Relaxed structures from a DFT study of NH2 adsorbed on α-cristobalite SiO2(101) with 4.9 single silanols per nm²

They can include metastable forms and reference structures, such as a clean host or a free molecule. Learned potentials proposed many of the starting structures, and made any amorphous part.

A slab (H18NO64Si32, net moment 1 μB), relaxed in r2SCAN+rVV10 with the first 40 atoms held:
115
Lattice="12.8567 0 0 -2.0524 12.6918 0 0 0 25" pbc="T T F"
H 7.08 2.814 5
H 3.353 5.987 5
H -0.375 9.16 5
H 8.755 12.333 5
H 1.73 0.184 5.474
H 10.859 3.357 5.474
H 7.132 6.53 5.474
H 3.405 9.703 5.474
O 5.86 1.102 6.332
O 2.133 4.275 6.332
O 11.262 7.448 6.332
O 7.535 10.621 6.332
Si 6.589 2.542 6.355
Si 2.862 5.715 6.355
Si -0.866 8.888 6.355
Si 8.264 12.061 6.355
Si 2.254 0.294 6.843
O 9.267 0.518 6.773
Si 11.383 3.467 6.843
O 5.539 3.691 6.773
Si 7.656 6.64 6.843
O 1.812 6.864 6.773
Si 3.929 9.813 6.843
O 10.941 10.037 6.773
O 0 2.816 6.898
O 9.129 5.989 6.898
O 5.402 9.162 6.898
O 1.675 12.335 6.898
Si 5.232 0.017 7.345
O 2.383 1.84 7.29
Si 1.505 3.19 7.345
O 11.512 5.013 7.29
Si 10.634 6.363 7.345
O 7.785 8.186 7.29
Si 6.907 9.536 7.345
O 4.058 11.358 7.29
O 7.806 2.577 7.414
O 4.078 5.75 7.414
O 0.351 8.923 7.414
O 9.48 12.096 7.414
Si 9.108 1.721 7.849
O 10.408 2.678 7.862
Si 5.377 4.89 7.852
O 6.678 5.848 7.864
Si 1.65 8.066 7.853
O 2.954 9.018 7.865
Si 10.777 11.238 7.852
O -0.774 12.189 7.864
O 5.265 0.637 8.833
O 1.538 3.834 8.822
O 10.669 7.011 8.819
O 6.894 10.17 8.831
O 8.937 1.151 9.348
O 5.189 4.301 9.345
O 10.548 10.67 9.346
O 1.454 7.499 9.355
O 0.119 2.14 10.231
O 9.185 5.357 10.208
Si 4.602 0.393 10.28
Si 0.879 3.57 10.265
Si 9.988 6.762 10.254
O 5.466 8.541 10.312
Si 6.257 9.958 10.297
O 1.743 11.679 10.259
O 3.586 1.611 10.595
O -0.155 4.764 10.602
O 8.979 7.973 10.589
O 5.259 11.171 10.664
Si 9.424 1.386 10.875
Si 5.67 4.512 10.877
Si 1.921 7.688 10.893
Si 11.059 10.851 10.872
O -0.327 10.214 11.034
O 10.89 0.764 11.128
O 7.147 3.911 11.12
O 3.393 7.071 11.134
O 9.553 2.957 11.232
O 5.78 6.083 11.231
O 2.039 9.246 11.31
O -1.658 12.41 11.273
O 5.748 0.415 11.419
Si 12.441 1.111 11.373
O 2.039 3.6 11.392
Si 8.689 4.313 11.351
O 11.143 6.752 11.387
Si 4.938 7.448 11.386
O 7.448 9.966 11.389
Si 1.196 10.629 11.369
Si 3.358 2.728 11.745
Si -0.394 5.888 11.744
Si 8.75 9.083 11.749
O 8.363 0.643 11.829
O 4.627 3.729 11.835
O 0.873 6.891 11.837
O 10.032 10.065 11.845
Si 5.06 12.315 11.806
O -0.183 1.809 12.83
O 8.905 5.011 12.81
O 1.37 11.325 12.825
O 5.104 8.04 12.899
H 0.722 1.763 13.169
O 3.012 1.997 13.159
H 9.805 4.96 13.162
O -0.736 5.163 13.163
H 6.008 8.231 13.188
O 8.395 8.34 13.154
H 3.387 1.12 13.301
H -0.401 4.269 13.292
H 8.698 7.431 13.261
O 4.963 11.703 13.295
H 1.912 10.816 13.468
H 4.166 11.228 13.56
H 3.662 8.996 13.946
N 3.042 9.7 14.37
H 2.819 9.358 15.306

A slab (H18NO64Si32, net moment 1 μB), relaxed in r2SCAN+rVV10 with the first 40 atoms held:
115
Lattice="12.8567 0 0 -2.0524 12.6918 0 0 0 25" pbc="T T F"
H 7.08 2.814 5
H 3.353 5.987 5
H -0.375 9.16 5
H 8.755 12.333 5
H 1.73 0.184 5.474
H 10.859 3.357 5.474
H 7.132 6.53 5.474
H 3.405 9.703 5.474
O 5.86 1.102 6.332
O 2.133 4.275 6.332
O 11.262 7.448 6.332
O 7.535 10.621 6.332
Si 6.589 2.542 6.355
Si 2.862 5.715 6.355
Si -0.866 8.888 6.355
Si 8.264 12.061 6.355
Si 2.254 0.294 6.843
O 9.267 0.518 6.773
Si 11.383 3.467 6.843
O 5.539 3.691 6.773
Si 7.656 6.64 6.843
O 1.812 6.864 6.773
Si 3.929 9.813 6.843
O 10.941 10.037 6.773
O 0 2.816 6.898
O 9.129 5.989 6.898
O 5.402 9.162 6.898
O 1.675 12.335 6.898
Si 5.232 0.017 7.345
O 2.383 1.84 7.29
Si 1.505 3.19 7.345
O 11.512 5.013 7.29
Si 10.634 6.363 7.345
O 7.785 8.186 7.29
Si 6.907 9.536 7.345
O 4.058 11.358 7.29
O 7.806 2.577 7.414
O 4.078 5.75 7.414
O 0.351 8.923 7.414
O 9.48 12.096 7.414
Si 10.774 11.238 7.848
Si 9.108 1.719 7.851
O 10.408 2.677 7.863
Si 5.378 4.892 7.856
O 6.68 5.847 7.863
Si 1.65 8.066 7.856
O 2.953 9.02 7.864
O -0.773 12.186 7.866
O 5.252 0.628 8.839
O 1.532 3.827 8.825
O 10.666 7.007 8.821
O 6.93 10.179 8.823
O 10.514 10.671 9.336
O 8.939 1.145 9.352
O 5.194 4.329 9.361
O 1.457 7.51 9.362
O 0.125 2.115 10.235
O 9.216 5.321 10.214
O 5.488 8.497 10.227
Si 4.607 0.397 10.299
Si 0.877 3.552 10.268
Si 9.996 6.74 10.258
Si 6.27 9.915 10.265
O 1.743 11.685 10.306
O 3.608 1.619 10.635
O -0.163 4.74 10.612
O 8.969 7.936 10.6
O 5.248 11.114 10.619
Si 9.424 1.355 10.884
Si 5.673 4.531 10.898
Si 1.926 7.693 10.903
Si 11.045 10.826 10.855
O -0.344 10.175 10.965
O 10.896 0.744 11.137
O 7.149 3.925 11.134
O 3.407 7.096 11.125
O 9.532 2.92 11.266
O 5.782 6.095 11.288
O 2.023 9.248 11.336
O -1.651 12.38 11.284
O 5.78 0.4 11.415
Si 12.45 1.088 11.38
O 2.034 3.582 11.393
Si 8.697 4.297 11.365
O 11.155 6.748 11.385
Si 4.95 7.476 11.374
O 7.434 9.93 11.386
Si 1.159 10.609 11.373
Si -0.387 5.877 11.746
O 8.369 0.576 11.825
Si 3.362 2.74 11.787
O 0.889 6.866 11.831
Si 8.744 9.055 11.75
O 10.022 10.043 11.835
Si 5.066 12.248 11.762
O 4.634 3.742 11.853
O -0.167 1.775 12.839
O 8.927 5.001 12.82
O 5.148 8.192 12.826
O 1.265 11.206 12.88
H 0.908 12.084 13.042
H 0.747 1.776 13.159
O 3.004 2.04 13.197
H 9.833 4.961 13.157
O -0.748 5.167 13.168
H 6.05 8.193 13.173
O 8.393 8.328 13.164
H 4.784 10.599 13.243
O 4.889 11.558 13.224
H -0.365 4.3 13.338
H 8.717 7.429 13.289
H 3.705 1.583 13.744
H 3.374 12.608 14.229
N 4.811 0.637 14.626
H 5.027 0.679 15.624

A slab (H18NO64Si32, net moment 1 μB), relaxed in r2SCAN+rVV10 with the first 40 atoms held:
115
Lattice="12.8567 0 0 -2.0524 12.6918 0 0 0 25" pbc="T T F"
H 7.08 2.814 5
H 3.353 5.987 5
H -0.375 9.16 5
H 8.755 12.333 5
H 1.73 0.184 5.474
H 10.859 3.357 5.474
H 7.132 6.53 5.474
H 3.405 9.703 5.474
O 5.86 1.102 6.332
O 2.133 4.275 6.332
O 11.262 7.448 6.332
O 7.535 10.621 6.332
Si 6.589 2.542 6.355
Si 2.862 5.715 6.355
Si -0.866 8.888 6.355
Si 8.264 12.061 6.355
Si 2.254 0.294 6.843
O 9.267 0.518 6.773
Si 11.383 3.467 6.843
O 5.539 3.691 6.773
Si 7.656 6.64 6.843
O 1.812 6.864 6.773
Si 3.929 9.813 6.843
O 10.941 10.037 6.773
O 0 2.816 6.898
O 9.129 5.989 6.898
O 5.402 9.162 6.898
O 1.675 12.335 6.898
Si 5.232 0.017 7.345
O 2.383 1.84 7.29
Si 1.505 3.19 7.345
O 11.512 5.013 7.29
Si 10.634 6.363 7.345
O 7.785 8.186 7.29
Si 6.907 9.536 7.345
O 4.058 11.358 7.29
O 7.806 2.577 7.414
O 4.078 5.75 7.414
O 0.351 8.923 7.414
O 9.48 12.096 7.414
Si 5.38 4.894 7.849
Si 9.102 1.718 7.852
O 10.408 2.67 7.865
O 6.68 5.851 7.862
Si 1.65 8.063 7.852
O 2.951 9.021 7.864
Si 10.779 11.239 7.853
O -0.774 12.191 7.865
O 5.219 0.65 8.832
O 1.539 3.809 8.833
O 10.667 7.007 8.822
O 6.942 10.183 8.82
O 8.872 1.151 9.346
O 5.209 4.324 9.348
O 1.46 7.474 9.345
O 10.582 10.673 9.356
O 9.248 5.31 10.229
O 5.457 8.528 10.207
Si 4.582 0.437 10.298
O 0.069 2.157 10.256
Si 0.875 3.563 10.279
Si 10.008 6.74 10.264
Si 6.26 9.933 10.254
O 1.739 11.71 10.313
O -0.143 4.78 10.593
O 8.974 7.934 10.603
O 5.251 11.143 10.59
O 3.583 1.649 10.664
Si 9.383 1.33 10.872
Si 5.696 4.558 10.875
Si 1.941 7.682 10.878
Si 11.048 10.861 10.894
O 10.854 0.694 11.032
O 7.162 3.936 11.128
O 3.418 7.083 11.121
O -0.337 10.244 11.134
O 5.824 6.129 11.234
O 2.049 9.253 11.236
O 9.522 2.89 11.274
O -1.691 12.418 11.315
O 5.772 0.444 11.39
Si 12.376 1.109 11.368
O 2.019 3.584 11.419
Si 8.713 4.283 11.373
O 11.168 6.769 11.392
Si 4.96 7.485 11.351
O 7.415 9.922 11.388
Si 1.208 10.619 11.388
Si -0.371 5.896 11.744
Si 8.734 9.058 11.745
Si 5.022 12.253 11.749
O 8.357 0.544 11.845
Si 3.385 2.794 11.807
O 4.634 3.814 11.828
O 0.898 6.896 11.835
O 10.001 10.062 11.837
O 12.545 1.811 12.822
O 8.947 4.983 12.829
O 5.176 8.185 12.81
O 1.372 11.214 12.9
H 9.852 4.937 13.166
O -0.717 5.159 13.156
H 6.075 8.132 13.163
O 8.393 8.332 13.164
H 2.275 11.405 13.189
O 4.67 11.51 13.154
O 3.289 2.183 13.297
H -0.353 4.275 13.287
H 8.726 7.436 13.289
H 4.971 10.6 13.259
H 0.236 1.308 13.465
H 2.493 1.707 13.563
H -0.067 12.174 13.946
N 1.363 0.188 14.366
H -0.928 12.534 15.298

A slab (H18NO64Si32, net moment 1 μB), relaxed in r2SCAN+rVV10 with the first 40 atoms held:
115
Lattice="12.8567 0 0 -2.0524 12.6918 0 0 0 25" pbc="T T F"
H 7.08 2.81 5
H 3.35 5.99 5
H -0.38 9.16 5
H 8.76 12.33 5
H 1.73 0.18 5.47
H 10.86 3.36 5.47
H 7.13 6.53 5.47
H 3.4 9.7 5.47
O 5.86 1.1 6.33
O 2.13 4.28 6.33
O 11.26 7.45 6.33
O 7.54 10.62 6.33
Si 6.59 2.54 6.36
Si 2.86 5.72 6.36
Si -0.87 8.89 6.36
Si 8.26 12.06 6.36
Si 2.25 0.29 6.84
O 9.27 0.52 6.77
Si 11.38 3.47 6.84
O 5.54 3.69 6.77
Si 7.66 6.64 6.84
O 1.81 6.86 6.77
Si 3.93 9.81 6.84
O 10.94 10.04 6.77
O 0 2.82 6.9
O 9.13 5.99 6.9
O 5.4 9.16 6.9
O 1.68 12.34 6.9
Si 5.23 0.02 7.34
O 2.38 1.84 7.29
Si 1.5 3.19 7.34
O 11.51 5.01 7.29
Si 10.63 6.36 7.34
O 7.78 8.19 7.29
Si 6.91 9.54 7.34
O 4.06 11.36 7.29
O 7.81 2.58 7.41
O 4.08 5.75 7.41
O 0.35 8.92 7.41
O 9.48 12.1 7.41
Si 9.11 1.722 7.844
Si 5.379 4.89 7.85
Si 10.772 11.238 7.849
O 10.408 2.68 7.86
O 6.682 5.846 7.859
Si 1.648 8.063 7.852
O 2.953 9.015 7.86
O -0.775 12.185 7.864
O 5.275 0.635 8.833
O 1.534 3.835 8.819
O 10.661 7.012 8.814
O 6.906 10.169 8.829
O 8.944 1.146 9.341
O 5.194 4.303 9.345
O 10.528 10.669 9.339
O 1.451 7.502 9.355
O 0.106 2.151 10.232
O 9.164 5.374 10.207
Si 9.978 6.773 10.248
O 1.731 11.677 10.238
Si 4.594 0.384 10.271
Si 0.876 3.577 10.263
O 5.464 8.544 10.311
Si 6.256 9.957 10.289
O 3.589 1.612 10.58
O -0.153 4.774 10.603
O 8.973 7.989 10.585
O 5.267 11.184 10.636
Si 9.431 1.4 10.862
Si 5.662 4.515 10.882
Si 1.913 7.706 10.895
Si 11.056 10.852 10.859
O -0.337 10.206 11.002
O 10.888 0.771 11.142
O 7.141 3.919 11.136
O 3.384 7.086 11.132
O 9.553 2.971 11.208
O 5.766 6.087 11.237
Si 8.684 4.324 11.35
O 2.028 9.262 11.307
O -1.658 12.414 11.251
O 5.732 0.392 11.426
Si 12.445 1.114 11.372
O 2.037 3.594 11.391
O 11.132 6.759 11.382
Si 4.928 7.457 11.392
O 7.435 9.978 11.399
Si 1.178 10.642 11.367
Si 3.354 2.717 11.739
Si -0.4 5.902 11.74
Si 8.746 9.097 11.745
O 8.358 0.663 11.814
O 4.62 3.724 11.835
O 0.864 6.904 11.835
O 10.023 10.083 11.843
Si 5.06 12.324 11.773
O -0.171 1.792 12.836
O 8.921 5.004 12.814
O 1.308 11.359 12.806
O 5.104 8.054 12.899
O 3.013 1.962 13.142
H 9.831 4.969 13.14
H 3.332 1.054 13.237
H 0.74 1.755 13.162
O -0.758 5.18 13.158
H 6.015 8.167 13.2
O 8.39 8.363 13.156
H -0.379 4.309 13.318
H 8.735 7.473 13.292
O 4.912 11.677 13.258
H 1.855 10.857 13.48
H 5.734 11.581 13.745
H 3.624 9.311 13.918
N 2.971 9.956 14.377
H 3.367 10.148 15.298
